Relaxed structures: W(110) on YF3(111) (β-YF3 structure)

The metal film is strained to fit the substrate, and the learned potential PET-MAD placed it. DFT then relaxed the substrate's upper half and the film's two nearest planes, with the rest of the film rigid.

The substrate's slab alone (36 F and 12 Y atoms), relaxed in r2SCAN+rVV10:
48
Lattice="7.7072 0 0 2.4516 7.7232 0 0 0 28.8732" pbc="T T F"
F 6.72 6.795 5.5
F 1.054 1.328 5.818
F 6.737 3.662 6.091
F 4.523 5.338 6.112
Y 4.762 7.451 6.529
F 4.141 1.261 6.56
F 2.615 3.462 6.693
Y 8.161 7.324 7.004
Y 4.777 3.373 7.166
F 6.476 1.601 7.388
F 2.681 6.955 7.369
Y 8.327 2.959 7.475
F 8.568 5.274 7.773
F 6.22 6.739 8.098
F 2.011 1.221 8.188
F 6.459 3.982 8.595
F 4.11 4.926 8.676
F 4.42 2.166 9.217
F 8.524 7.484 9.17
F 1.962 3.548 9.325
Y 2.243 5.787 9.659
F 7.787 1.859 9.787
F 4.093 7.111 9.885
Y 5.788 5.578 10.059
Y 2.265 1.579 10.375
F 3.97 0.038 10.596
F 7.985 5.317 10.629
Y 5.826 1.395 10.816
F 6.123 3.598 11.156
F 3.645 4.946 11.255
F 9.69 7.387 11.299
F 3.944 2.236 11.784
F 1.581 3.168 11.873
F 6.063 5.908 12.283
F 1.838 0.418 12.361
F 7.194 1.879 12.712
Y 7.433 4.183 13.035
F 5.379 0.195 13.117
F 9.28 5.537 13.073
Y 3.272 3.765 13.304
Y 10.058 7.541 13.453
F 5.433 3.678 13.788
F 3.916 5.882 13.887
Y 5.746 7.421 13.922
F 3.531 1.807 14.356
F 1.322 3.485 14.4
F 6.99 5.815 14.663
F 1.339 0.343 14.96

The strained film alone (32 W atoms), relaxed in r2SCAN+rVV10:
32
Lattice="7.7072 0 0 2.4516 7.7232 0 0 0 28.8732" pbc="T T F"
W 7.332 0.291 17.084
W 4.748 1.256 17.084
W 2.164 2.222 17.084
W 7.288 3.187 17.084
W 4.704 4.152 17.084
W 2.12 5.118 17.084
W 7.244 6.083 17.084
W 4.66 7.049 17.084
W 3.476 0.292 19.189
W 0.892 1.257 19.189
W 6.016 2.223 19.189
W 3.432 3.188 19.189
W 8.555 4.154 19.189
W 5.972 5.119 19.189
W 3.388 6.084 19.189
W 8.511 7.05 19.189
W 7.324 0.292 21.393
W 4.74 1.257 21.393
W 2.157 2.222 21.393
W 7.28 3.188 21.393
W 4.696 4.153 21.393
W 2.113 5.119 21.393
W 7.236 6.084 21.393
W 4.652 7.049 21.393
W 3.47 0.292 23.628
W 0.887 1.257 23.628
W 6.01 2.222 23.628
W 3.426 3.188 23.628
W 8.55 4.153 23.628
W 5.966 5.119 23.628
W 3.382 6.084 23.628
W 8.506 7.049 23.628
